Relaxed structures: CaHf0.25Sn0.75O3/CaSnO3 on SrTiO3(001)

Each layer is strained to the substrate's lattice, and an alloy is one ordered cell. In a superlattice, the layers' middles were held while the interfaces relaxed.

A superlattice of the two layers (Ca24Hf3O72Sn21), relaxed in r2SCAN:
120
Lattice="5.524 0 0 0 5.524 0 -0.036 0.0851 47.9267" pbc="T T T"
Hf 5.521 0.007 0.006
Sn 2.758 2.77 0.008
O 3.83 1.101 0.414
O 4.429 3.852 0.427
O 0.531 0.2 2.016
Ca 5.449 2.515 2.02
O 2.191 2.972 2.013
Ca 2.81 5.271 2.006
O 3.846 1.121 3.561
O 4.423 3.882 3.568
Sn 5.516 0.019 4.005
Sn 2.754 2.781 4.006
O 1.085 1.68 4.444
O 1.661 4.441 4.451
Ca 2.698 0.292 6.004
O 3.316 2.591 5.998
Ca 0.058 3.047 5.99
O 4.978 5.363 5.995
O 1.079 1.712 7.584
O 1.68 4.464 7.598
Hf 5.511 0.031 8.004
Sn 2.749 2.793 8.004
O 3.818 1.122 8.41
O 4.419 3.874 8.423
O 0.519 0.224 10.014
Ca 5.439 2.541 10.02
O 2.181 2.997 10.012
Ca 2.8 5.296 10.005
O 3.835 1.149 11.561
O 4.411 3.909 11.568
Sn 5.504 0.046 12.006
Sn 2.742 2.808 12.006
O 1.074 1.707 12.444
O 1.649 4.468 12.451
Ca 2.685 0.321 14.006
O 3.303 2.62 14
Ca 0.046 3.076 13.992
O 4.966 5.393 13.997
O 1.065 1.743 15.589
O 1.666 4.497 15.604
Hf 5.497 0.063 16.009
Sn 2.736 2.825 16.008
O 3.804 1.153 16.415
O 4.405 3.906 16.43
O 0.502 0.258 18.022
Ca 5.425 2.575 18.029
O 2.169 3.027 18.017
Ca 2.784 5.329 18.012
O 3.819 1.181 19.573
O 4.396 3.945 19.582
Sn 5.491 0.082 20.017
Sn 2.725 2.842 20.011
O 1.054 1.746 20.449
O 1.637 4.505 20.448
Ca 2.662 0.35 22.009
O 3.284 2.647 22.007
Ca 0.029 3.114 22.011
O 4.932 5.412 22.009
O 1.053 1.747 23.575
O 1.638 4.509 23.575
Sn 5.488 0.082 24.002
Sn 2.727 2.844 24.001
O 3.815 1.179 24.431
O 4.401 3.941 24.43
O 0.519 0.277 25.996
Ca 5.426 2.576 25.996
O 2.172 3.039 25.996
Ca 2.789 5.338 25.996
O 3.814 1.18 27.561
O 4.4 3.942 27.561
Sn 5.488 0.084 27.99
Sn 2.727 2.846 27.99
O 1.053 1.748 28.418
O 1.638 4.51 28.418
Ca 2.662 0.353 29.984
O 3.282 2.652 29.984
Ca 0.028 3.115 29.984
O 4.932 5.414 29.984
O 1.053 1.749 31.549
O 1.637 4.511 31.549
Sn 5.488 0.085 31.978
Sn 2.726 2.847 31.978
O 3.815 1.183 32.408
O 4.399 3.945 32.408
O 0.521 0.279 33.972
Ca 5.424 2.577 33.972
O 2.169 3.041 33.972
Ca 2.79 5.339 33.972
O 3.815 1.183 35.536
O 4.399 3.945 35.536
Sn 5.488 0.085 35.965
Sn 2.726 2.847 35.965
O 1.053 1.749 36.395
O 1.637 4.511 36.395
Ca 2.662 0.355 37.959
O 3.283 2.653 37.959
Ca 0.028 3.117 37.959
O 4.931 5.415 37.959
O 1.053 1.749 39.522
O 1.638 4.51 39.52
Sn 5.489 0.083 39.949
Sn 2.726 2.846 39.951
O 3.815 1.181 40.378
O 4.4 3.943 40.377
O 0.524 0.276 41.94
Ca 5.425 2.574 41.939
O 2.169 3.041 41.943
Ca 2.792 5.337 41.94
O 3.817 1.18 43.501
O 4.401 3.939 43.498
Sn 5.489 0.079 43.93
Sn 2.73 2.843 43.936
O 1.059 1.74 44.365
O 1.635 4.503 44.374
Ca 2.671 0.354 45.931
O 3.289 2.654 45.927
Ca 0.031 3.107 45.915
O 4.954 5.426 45.922
O 1.052 1.775 47.512
O 1.656 4.529 47.529
